Relaxed structures from a DFT study of an O vacancy in amorphous In-Zn oxide (In:Zn = 1:5)

They can include metastable forms and reference structures, such as a clean host or a free molecule. Learned potentials proposed many of the starting structures, and made any amorphous part.

A periodic cell (In12O77Zn60, charge +2), relaxed in r2SCAN:
149
Lattice="12.1805 0 0 0 12.1805 0 0 0 12.1805" pbc="T T T"
Zn 1.099 12 0.28
O 5.009 10.566 0.37
O 0.935 1.817 0.717
Zn 5.092 2.699 0.783
Zn 9.059 9.095 0.953
In 11.017 1.982 1.119
O 8.684 7.147 1.07
Zn 6.744 10.908 1.069
In 1.242 4.251 1.221
Zn 10.657 6.876 1.238
O 4.37 0.969 1.349
Zn 7.813 1.093 1.319
O 11.222 4.07 1.281
O 1.079 6.394 1.271
Zn 2.982 6.749 1.323
O 11.031 8.911 1.364
O 9.674 0.447 1.485
O 3.347 3.62 1.528
Zn 0.921 9.072 1.537
O 6.863 2.703 1.635
Zn 7.723 4.541 1.551
O 4.162 8.266 1.64
O 1.87 10.795 1.624
O 6.101 5.737 1.747
Zn 3.749 10.218 1.811
Zn 2.694 1.774 1.98
O 7.523 9.444 2.106
Zn 7.105 7.417 2.231
Zn 4.624 4.726 2.704
O 6.966 12.078 2.783
O 10.743 6.276 3.082
Zn 5.059 0.286 3.216
Zn 10.48 4.297 3.173
O 10.988 2.134 3.283
O 1.085 4.387 3.347
O 3.342 6.084 3.261
Zn 11.152 9.443 3.288
Zn 10.361 0.31 3.441
O 8.515 4.174 3.352
Zn 0.501 6.387 3.351
O 0.805 8.437 3.418
Zn 4.268 7.755 3.488
Zn 1.757 11.336 3.504
O 1.964 1.136 3.621
Zn 7.068 2.604 3.565
O 3.975 10.854 3.63
O 11.88 11.221 3.638
In 8.06 10.654 3.956
O 5.685 3.972 4.146
O 7.397 6.92 4.126
Zn 9.368 7.04 4.163
O 9.494 9.075 4.215
In 0.563 2.654 4.392
Zn 7.242 5.066 4.676
Zn 2.499 5.124 4.799
O 4.765 1.1 5.002
O 7.751 1.776 5.116
O 11.07 3.956 5.239
O 9.643 11.819 5.195
O 4.56 8.177 5.263
Zn 4.703 10.231 5.311
O 0.936 6.362 5.401
O 6.739 10.013 5.403
O 2.565 3.1 5.547
Zn 6.548 8.014 5.48
In 1.177 8.519 5.452
Zn 4.604 3.268 5.555
O 1.862 10.924 5.59
In 2.724 0.889 5.695
In 9.361 2.892 5.678
In 11.897 11.491 5.758
O 0.454 1.303 6.004
O 9.903 6.858 6.085
Zn 6.285 1.05 6.244
Zn 9.713 8.836 6.175
O 11.654 9.38 6.281
O 8.064 4.427 6.412
O 3.774 5.22 6.45
In 11.565 5.52 6.566
Zn 3.79 7.164 6.801
O 5.493 2.684 7.243
O 7.128 7.475 7.19
O 2.269 8.355 7.175
O 4.672 10.419 7.284
Zn 2.509 3.857 7.374
Zn 6.828 10.29 7.362
Zn 2.757 10.369 7.377
In 9.226 12.168 7.404
O 9.979 2.095 7.569
Zn 12.009 2.195 7.632
O 7.174 0.065 7.652
O 3.041 0.752 7.742
In 8.594 6.081 7.677
O 9.098 9.913 7.704
O 0.617 4.09 7.764
O 11.279 11.723 7.787
Zn 7.188 3.382 7.852
Zn 4.903 4.883 8.218
Zn 11.132 9.853 8.162
O 10.545 5.555 8.443
O 4.471 6.788 8.617
Zn 4.448 1.743 8.665
Zn 1.128 8.419 8.777
O 6.788 5.137 8.902
O 1.557 10.4 8.931
O 3.577 3.61 9.023
In 6.344 7.522 9.141
Zn 1.978 0.197 9.222
O 6.666 9.638 9.241
O 0.476 1.451 9.343
Zn 4.922 10.589 9.288
O 7.645 2.471 9.523
Zn 0.789 4.941 9.452
O 11.483 8.658 9.546
Zn 9.565 2.196 9.611
Zn 8.593 9.429 9.62
Zn 11.369 0.013 9.708
O 9.336 0.189 9.712
O 1.443 6.729 9.723
O 8.578 7.346 9.653
Zn 10.549 6.985 9.754
O 5.159 0.326 9.916
Zn 7.159 0.541 9.919
Zn 3.337 7.232 10.096
O 3.933 9.118 10.339
Zn 7.014 3.972 10.57
Zn 2.279 10.033 10.787
Zn 3.377 4.25 10.869
Zn 0.533 2.425 10.95
O 10.679 2.662 11.149
O 2.513 11.98 11.094
O 1.39 4.143 11.177
O 6.23 7.329 11.289
O 9.394 9.763 11.346
Zn 11.406 9.568 11.424
O 5.266 3.879 11.453
O 11.029 6.303 11.53
Zn 8.153 6.7 11.466
O 11.586 11.581 11.528
Zn 0.757 6.92 11.564
Zn 4.368 0.058 11.722
Zn 10.272 4.5 11.744
O 3.508 6.115 11.704
Zn 9.445 11.729 11.689
O 8.308 4.728 11.842
O 1.085 8.865 11.791
Zn 5.072 8.742 11.936
O 7.502 12.175 11.902
Zn 5.394 5.767 12.131

A periodic cell (In12O77Zn60, charge +2), relaxed in HSE06:
149
Lattice="12.1805 0 0 0 12.1805 0 0 0 12.1805" pbc="T T T"
Zn 1.094 11.995 0.273
O 5.011 10.56 0.383
O 0.926 1.805 0.721
Zn 5.104 2.694 0.804
Zn 9.07 9.099 0.95
In 11.025 1.986 1.125
O 8.69 7.158 1.056
Zn 6.74 10.912 1.082
In 1.238 4.248 1.224
Zn 10.654 6.882 1.236
O 4.366 0.97 1.347
Zn 7.824 1.08 1.334
O 11.23 4.061 1.274
O 1.083 6.378 1.262
Zn 2.982 6.735 1.319
O 11.033 8.913 1.38
O 9.692 0.463 1.487
O 3.342 3.628 1.527
Zn 7.71 4.536 1.547
Zn 0.9 9.087 1.533
O 6.874 2.693 1.646
O 4.138 8.265 1.646
O 1.86 10.793 1.629
O 6.099 5.745 1.75
Zn 3.74 10.215 1.814
Zn 2.697 1.781 1.979
O 7.541 9.453 2.107
Zn 7.135 7.414 2.236
Zn 4.628 4.737 2.715
O 6.973 12.07 2.799
O 10.743 6.266 3.074
Zn 5.057 0.277 3.221
Zn 10.483 4.286 3.175
O 11.006 2.14 3.276
O 8.518 4.186 3.344
O 1.072 4.369 3.341
O 3.325 6.073 3.269
Zn 0.496 6.372 3.338
Zn 11.155 9.454 3.299
O 0.806 8.429 3.43
Zn 10.37 0.325 3.454
Zn 4.23 7.748 3.494
Zn 1.757 11.348 3.508
O 1.972 1.146 3.626
Zn 7.085 2.63 3.575
O 3.979 10.846 3.631
O 11.883 11.227 3.658
In 8.057 10.645 3.959
O 7.41 6.923 4.128
O 5.687 3.981 4.155
Zn 9.385 7.042 4.169
O 9.493 9.079 4.211
In 0.566 2.644 4.387
Zn 7.252 5.069 4.673
Zn 2.484 5.111 4.807
O 4.764 1.101 5.004
O 7.772 1.8 5.123
O 9.63 11.809 5.184
O 11.061 3.942 5.253
O 4.571 8.168 5.259
Zn 4.71 10.217 5.309
O 0.905 6.336 5.405
O 6.745 10.005 5.401
O 2.57 3.099 5.54
Zn 6.553 8.01 5.479
In 1.125 8.464 5.455
Zn 4.609 3.258 5.555
O 1.87 10.978 5.598
In 2.73 0.894 5.697
In 9.359 2.905 5.715
In 11.914 11.502 5.762
O 0.445 1.316 5.997
O 9.917 6.868 6.086
Zn 6.3 1.065 6.234
Zn 9.716 8.848 6.165
O 11.658 9.396 6.268
O 8.068 4.437 6.421
O 3.76 5.221 6.458
In 11.548 5.496 6.574
Zn 3.79 7.167 6.797
O 2.245 8.345 7.142
O 5.497 2.684 7.244
O 7.127 7.464 7.19
Zn 2.736 10.348 7.345
O 4.651 10.436 7.281
Zn 2.514 3.835 7.37
Zn 6.822 10.305 7.357
In 9.232 12.163 7.396
O 7.192 0.064 7.63
O 9.981 2.086 7.571
Zn 12.016 2.197 7.634
O 3.018 0.811 7.742
In 8.593 6.094 7.661
O 9.107 9.914 7.703
O 0.623 4.1 7.775
O 11.274 11.723 7.776
Zn 7.172 3.402 7.862
Zn 11.126 9.855 8.148
Zn 4.883 4.904 8.223
O 10.51 5.551 8.417
O 4.479 6.813 8.611
Zn 4.449 1.749 8.665
Zn 1.13 8.413 8.772
O 6.774 5.141 8.904
O 1.566 10.391 8.919
O 3.572 3.632 9.035
In 6.353 7.516 9.136
Zn 1.973 0.191 9.209
O 6.661 9.624 9.223
O 0.473 1.45 9.347
Zn 4.922 10.582 9.28
O 7.642 2.476 9.526
Zn 0.885 4.927 9.458
O 11.481 8.645 9.519
Zn 9.557 2.196 9.609
O 8.576 7.343 9.646
Zn 8.585 9.42 9.614
Zn 11.358 0.03 9.702
O 9.335 0.193 9.706
O 1.461 6.734 9.728
Zn 10.546 6.968 9.74
O 5.161 0.323 9.918
Zn 7.156 0.553 9.939
Zn 3.356 7.233 10.103
O 3.927 9.123 10.348
Zn 7.015 3.975 10.57
Zn 2.272 10.033 10.78
Zn 3.397 4.234 10.901
Zn 0.519 2.42 10.96
O 2.507 11.975 11.088
O 10.673 2.656 11.154
O 1.408 4.122 11.191
O 6.226 7.331 11.278
O 9.394 9.765 11.34
Zn 11.402 9.57 11.395
O 5.28 3.874 11.473
O 11.028 6.301 11.522
Zn 8.147 6.698 11.46
O 11.588 11.572 11.512
Zn 0.747 6.926 11.562
Zn 4.359 0.041 11.723
Zn 10.271 4.495 11.749
O 3.52 6.114 11.706
Zn 9.449 11.73 11.682
O 8.308 4.732 11.842
O 1.072 8.867 11.785
Zn 5.058 8.738 11.941
O 7.511 12.174 11.915
Zn 5.402 5.77 12.133

A periodic cell (In12O77Zn60), relaxed in r2SCAN:
149
Lattice="12.1805 0 0 0 12.1805 0 0 0 12.1805" pbc="T T T"
O 4.94 10.557 0.239
Zn 1.063 12.059 0.298
O 0.716 1.811 0.77
Zn 5.088 2.671 0.791
Zn 9.001 9.104 0.93
Zn 6.664 10.955 0.905
O 8.696 7.15 1.08
In 1.159 4.109 1.189
O 1.082 6.239 1.218
O 4.28 0.949 1.292
Zn 8.043 1.072 1.259
In 10.698 1.819 1.312
O 11.105 3.952 1.278
Zn 2.973 6.651 1.304
Zn 10.684 6.953 1.271
O 11.052 8.972 1.401
O 3.35 3.566 1.547
Zn 7.726 4.465 1.516
O 4.105 8.214 1.548
O 6.896 2.634 1.57
Zn 3.651 10.154 1.646
O 1.799 10.846 1.607
O 6.103 5.649 1.717
Zn 0.923 9.067 1.678
O 7.3 9.341 1.901
Zn 2.673 1.779 2.043
Zn 7.013 7.356 2.178
O 9.489 11.45 2.59
O 6.84 12.101 2.589
Zn 4.634 4.68 2.727
Zn 4.983 0.188 3.081
O 10.853 6.347 3.095
Zn 10.79 10.065 3.077
Zn 10.511 4.388 3.156
O 8.537 4.161 3.349
O 1.034 4.256 3.31
O 3.357 5.982 3.283
Zn 0.667 6.306 3.272
O 1.639 8.163 3.285
O 10.876 1.991 3.438
Zn 7.097 2.53 3.492
Zn 3.714 7.913 3.512
O 3.903 10.74 3.491
In 7.874 10.492 3.634
Zn 1.919 11.259 3.566
O 1.959 1.1 3.663
Zn 9.668 0.593 4.012
O 5.744 3.845 4.131
O 7.412 6.948 4.087
Zn 9.418 7.125 4.135
O 0.201 10.409 4.076
O 9.43 9.101 4.203
In 0.504 2.593 4.413
Zn 7.223 5.101 4.578
O 8.005 1.608 4.922
Zn 2.53 5.114 4.896
O 4.861 0.621 5.024
O 11.07 4.042 5.185
O 4.53 8.34 5.174
In 1.006 8.588 5.242
O 0.95 6.368 5.329
O 6.754 10.091 5.339
Zn 4.728 10.434 5.281
Zn 6.471 8.059 5.392
O 2.684 3.151 5.616
O 10.006 11.754 5.577
In 2.854 0.952 5.72
In 9.356 3.029 5.665
Zn 4.666 3.56 5.701
O 2.089 11.135 5.802
In 12.089 11.473 5.933
O 0.509 1.349 6.072
O 9.947 6.931 6.053
Zn 9.773 9.019 6.114
Zn 6.403 0.963 6.157
O 4.044 5.367 6.298
O 8.025 4.5 6.383
In 11.635 5.567 6.537
O 11.71 9.311 6.516
Zn 3.795 7.286 6.667
O 2.17 8.335 6.998
O 5.601 2.551 7.11
O 7.093 7.554 7.136
Zn 6.87 10.298 7.343
O 4.726 10.512 7.33
Zn 2.838 10.185 7.376
In 9.334 0.022 7.518
O 9.97 2.164 7.492
Zn 2.373 3.285 7.622
In 8.63 6.218 7.585
O 7.259 0.076 7.672
Zn 11.966 2.193 7.688
O 0.596 4.049 7.749
O 2.928 1.238 7.82
Zn 7.097 3.515 7.836
O 9.115 9.927 7.782
O 11.396 11.726 7.965
Zn 4.751 5.054 8.163
Zn 11.1 9.874 8.304
O 10.604 5.67 8.397
O 4.382 6.942 8.539
Zn 1.067 8.331 8.637
Zn 4.602 1.786 8.687
O 6.672 5.209 8.873
O 1.643 10.359 8.915
O 3.715 3.645 9.007
Zn 1.994 0.162 9.142
In 6.3 7.513 9.108
O 6.662 9.621 9.24
Zn 4.929 10.56 9.334
O 0.536 1.471 9.394
Zn 9.59 2.478 9.483
O 7.637 2.57 9.473
Zn 0.224 4.803 9.531
O 1.313 6.625 9.647
O 8.572 7.318 9.621
O 11.534 8.675 9.649
Zn 8.563 9.38 9.636
O 9.421 0.452 9.738
Zn 11.444 0.072 9.815
Zn 10.548 7.032 9.792
O 5.198 0.349 9.914
Zn 7.206 0.63 9.862
Zn 3.196 7.216 10.022
O 3.892 9.085 10.32
O 10.974 3.447 10.384
Zn 6.944 4.028 10.544
Zn 3.326 4.253 10.834
Zn 2.224 9.986 10.795
Zn 0.438 2.434 11.023
O 2.443 11.964 11.06
O 1.418 4.102 11.208
O 6.232 7.298 11.262
O 9.382 9.767 11.335
O 5.231 3.854 11.454
Zn 8.145 6.703 11.472
Zn 0.79 6.873 11.537
Zn 11.438 9.525 11.522
O 3.506 6.126 11.63
O 11.008 6.387 11.58
O 11.526 11.548 11.599
Zn 9.468 11.743 11.567
Zn 4.278 0.074 11.669
Zn 10.241 4.553 11.793
O 8.277 4.732 11.815
O 7.583 0.006 11.851
Zn 4.989 8.658 11.925
O 1.119 8.81 11.89
Zn 5.363 5.747 12.11

A periodic cell (In12O77Zn60), relaxed in r2SCAN:
149
Lattice="12.1805 0 0 0 12.1805 0 0 0 12.1805" pbc="T T T"
O 5.025 10.604 0.302
Zn 1.065 12.037 0.287
Zn 8.261 1.482 0.788
O 0.736 1.799 0.753
Zn 5.08 2.666 0.76
Zn 8.955 9.183 0.97
O 8.671 7.218 1.107
Zn 6.687 11.2 1.052
In 1.203 4.136 1.179
O 1.12 6.258 1.222
O 4.28 0.95 1.303
In 10.78 1.855 1.315
O 11.162 3.978 1.279
Zn 3.011 6.672 1.303
Zn 10.653 7.004 1.277
O 11.052 8.997 1.4
O 6.918 2.64 1.496
O 3.355 3.557 1.532
Zn 7.736 4.471 1.588
O 4.156 8.218 1.56
Zn 3.672 10.146 1.643
O 1.818 10.841 1.6
O 6.114 5.653 1.74
Zn 0.918 9.071 1.693
O 7.26 9.424 1.937
Zn 2.66 1.776 2.029
Zn 6.988 7.403 2.203
O 9.457 11.413 2.579
Zn 4.65 4.648 2.732
O 6.76 0.022 2.795
Zn 4.86 0.149 3.133
Zn 10.56 4.442 3.144
O 10.871 6.395 3.094
Zn 10.758 10.042 3.098
O 1.05 4.255 3.303
O 3.389 5.97 3.282
Zn 0.686 6.317 3.265
O 1.659 8.164 3.293
O 10.927 1.915 3.417
Zn 6.959 2.127 3.382
O 8.617 4.143 3.356
Zn 3.73 7.911 3.521
O 3.86 10.679 3.522
Zn 1.898 11.241 3.566
O 1.976 1.083 3.66
In 7.855 10.518 3.692
Zn 9.667 0.566 3.983
O 5.761 3.674 4.055
O 7.384 6.88 4.093
Zn 9.384 7.096 4.138
O 0.188 10.387 4.068
O 9.395 9.077 4.219
In 0.519 2.587 4.406
Zn 7.204 4.985 4.497
O 8.005 1.561 4.923
Zn 2.547 5.105 4.89
O 4.82 0.568 5.086
O 11.084 4.019 5.159
O 4.532 8.318 5.195
O 0.961 6.353 5.327
In 1.013 8.576 5.251
Zn 4.724 10.409 5.316
Zn 6.471 8.01 5.401
O 6.743 10.055 5.378
In 9.325 3.037 5.575
O 2.688 3.145 5.614
O 9.997 11.724 5.557
In 2.821 0.933 5.747
Zn 4.686 3.524 5.661
O 2.063 11.108 5.82
In 12.075 11.454 5.922
O 9.943 6.899 6.047
O 0.514 1.334 6.062
Zn 9.766 8.985 6.123
Zn 6.394 0.945 6.172
O 4.099 5.347 6.273
O 8.007 4.483 6.359
In 11.632 5.547 6.523
O 11.704 9.288 6.515
Zn 3.794 7.262 6.68
O 2.168 8.312 7.014
O 5.605 2.542 7.111
O 7.111 7.563 7.155
O 9.958 2.173 7.443
Zn 2.829 10.165 7.39
Zn 6.885 10.264 7.362
O 4.714 10.489 7.359
In 9.337 0.027 7.491
Zn 2.378 3.29 7.617
In 8.622 6.188 7.58
O 7.26 0.061 7.689
Zn 11.954 2.191 7.666
O 0.596 4.043 7.744
O 2.917 1.239 7.837
Zn 7.115 3.496 7.824
O 9.117 9.92 7.784
O 11.394 11.719 7.952
Zn 4.779 5.044 8.144
Zn 11.101 9.867 8.301
O 10.611 5.665 8.395
O 4.387 6.929 8.552
Zn 4.594 1.79 8.688
Zn 1.063 8.319 8.654
O 6.698 5.206 8.864
O 1.641 10.344 8.934
O 3.723 3.652 8.996
Zn 1.99 0.152 9.149
In 6.309 7.503 9.121
O 6.668 9.613 9.259
Zn 4.935 10.557 9.344
O 0.528 1.467 9.382
Zn 9.613 2.489 9.444
O 7.657 2.583 9.479
Zn 0.232 4.811 9.522
O 8.575 7.303 9.637
Zn 8.573 9.357 9.634
O 9.427 0.458 9.714
O 1.327 6.627 9.669
O 11.524 8.674 9.658
Zn 11.442 0.067 9.803
Zn 7.198 0.635 9.794
Zn 10.547 7.022 9.793
O 5.196 0.353 9.913
Zn 3.222 7.232 10.053
O 10.979 3.456 10.384
O 3.924 9.098 10.374
Zn 6.973 4.054 10.548
Zn 3.343 4.27 10.817
Zn 2.233 9.975 10.808
Zn 0.457 2.443 11.001
O 2.454 11.959 11.062
O 1.434 4.103 11.199
O 6.246 7.3 11.276
O 9.367 9.76 11.345
O 5.249 3.864 11.44
Zn 8.159 6.716 11.503
Zn 0.784 6.883 11.55
Zn 11.427 9.524 11.535
Zn 9.451 11.713 11.516
O 3.525 6.118 11.638
O 10.999 6.404 11.598
O 11.514 11.557 11.596
Zn 4.289 0.058 11.674
O 7.587 0.088 11.833
Zn 10.256 4.561 11.804
O 8.291 4.738 11.859
O 1.114 8.818 11.9
Zn 5.093 8.723 11.956
Zn 5.381 5.751 12.131

A periodic cell (In12O77Zn60), relaxed in HSE06:
149
Lattice="12.1805 0 0 0 12.1805 0 0 0 12.1805" pbc="T T T"
O 4.94 10.545 0.26
Zn 1.067 12.045 0.302
O 0.721 1.803 0.768
Zn 5.084 2.671 0.808
Zn 9.015 9.097 0.917
Zn 6.662 10.954 0.914
O 8.712 7.151 1.062
In 1.151 4.108 1.189
O 1.083 6.23 1.212
O 4.277 0.948 1.288
Zn 8.028 1.068 1.271
In 10.708 1.818 1.316
O 11.109 3.939 1.264
Zn 2.968 6.646 1.295
Zn 10.695 6.954 1.268
O 11.057 8.975 1.407
Zn 7.717 4.457 1.515
O 6.889 2.628 1.594
O 3.346 3.572 1.553
O 4.088 8.212 1.561
O 1.815 10.841 1.624
O 6.101 5.655 1.713
Zn 0.927 9.071 1.679
Zn 3.674 10.158 1.691
O 7.317 9.334 1.892
Zn 2.669 1.78 2.033
Zn 7.049 7.342 2.176
O 9.482 11.447 2.614
O 6.839 12.08 2.599
Zn 4.641 4.69 2.739
Zn 4.995 0.224 3.106
O 10.865 6.333 3.086
Zn 10.792 10.071 3.087
Zn 10.526 4.372 3.154
O 0.999 4.231 3.296
O 8.547 4.172 3.34
O 3.325 5.954 3.286
Zn 0.676 6.286 3.271
O 1.63 8.157 3.299
O 10.885 1.989 3.432
Zn 7.107 2.571 3.516
Zn 3.692 7.868 3.516
O 3.926 10.772 3.533
In 7.874 10.473 3.617
Zn 1.917 11.269 3.578
O 1.957 1.106 3.661
Zn 9.672 0.597 4.02
O 5.759 3.887 4.149
O 7.444 6.943 4.082
Zn 9.449 7.127 4.135
O 0.205 10.401 4.091
O 9.432 9.101 4.202
In 0.502 2.573 4.405
Zn 7.259 5.104 4.593
O 8.031 1.636 4.929
Zn 2.526 5.099 4.921
O 4.863 0.836 4.98
O 11.069 4.025 5.199
O 4.552 8.275 5.162
In 0.985 8.568 5.239
O 0.944 6.357 5.336
O 6.76 10.066 5.318
Zn 4.729 10.322 5.273
Zn 6.501 8.033 5.393
O 2.673 3.148 5.612
O 10.028 11.765 5.587
In 2.863 0.962 5.708
In 9.37 3.027 5.699
Zn 4.668 3.52 5.691
O 2.088 11.167 5.796
In 12.098 11.477 5.938
O 9.981 6.936 6.048
O 0.504 1.35 6.064
Zn 9.793 9.031 6.104
Zn 6.405 0.995 6.154
O 4.027 5.336 6.319
O 8.063 4.507 6.408
In 11.644 5.544 6.533
O 11.725 9.315 6.514
Zn 3.787 7.258 6.672
O 2.172 8.337 6.969
O 5.616 2.574 7.14
O 7.106 7.506 7.134
Zn 2.824 10.191 7.349
Zn 6.874 10.313 7.323
O 4.719 10.512 7.294
In 9.345 0.017 7.515
O 9.976 2.151 7.502
O 7.277 0.074 7.636
Zn 2.382 3.285 7.616
In 8.674 6.235 7.57
Zn 11.975 2.186 7.687
O 2.934 1.229 7.807
O 0.6 4.046 7.75
O 9.122 9.925 7.775
Zn 7.109 3.536 7.857
O 11.4 11.723 7.964
Zn 4.741 5.04 8.176
Zn 11.094 9.873 8.293
O 10.621 5.684 8.38
O 4.395 6.939 8.538
Zn 1.075 8.336 8.624
Zn 4.597 1.782 8.685
O 6.651 5.198 8.9
O 1.661 10.357 8.905
O 3.7 3.636 9.024
Zn 1.995 0.166 9.142
In 6.315 7.479 9.096
O 6.658 9.587 9.199
Zn 4.938 10.538 9.309
O 0.537 1.468 9.401
Zn 9.593 2.462 9.487
O 7.644 2.564 9.487
Zn 0.24 4.799 9.529
O 1.326 6.638 9.644
O 8.581 7.303 9.609
O 11.54 8.679 9.637
Zn 8.553 9.364 9.624
O 9.419 0.437 9.732
Zn 11.441 0.077 9.812
Zn 10.56 7.036 9.788
O 5.201 0.329 9.908
Zn 7.205 0.636 9.881
Zn 3.213 7.212 10.021
O 3.895 9.086 10.32
O 10.975 3.445 10.377
Zn 6.944 4.013 10.555
Zn 2.228 9.985 10.788
Zn 3.328 4.247 10.852
Zn 0.436 2.44 11.027
O 2.442 11.958 11.061
O 1.417 4.102 11.22
O 6.233 7.298 11.249
O 9.378 9.764 11.321
O 5.234 3.848 11.468
Zn 8.141 6.69 11.463
Zn 0.79 6.881 11.532
Zn 11.44 9.526 11.514
O 3.515 6.127 11.631
O 11.015 6.381 11.57
O 11.535 11.539 11.589
Zn 9.472 11.736 11.561
Zn 4.275 0.05 11.671
Zn 10.246 4.548 11.786
O 8.279 4.726 11.818
O 7.589 0.004 11.861
Zn 4.976 8.651 11.929
O 1.121 8.814 11.889
Zn 5.37 5.745 12.104
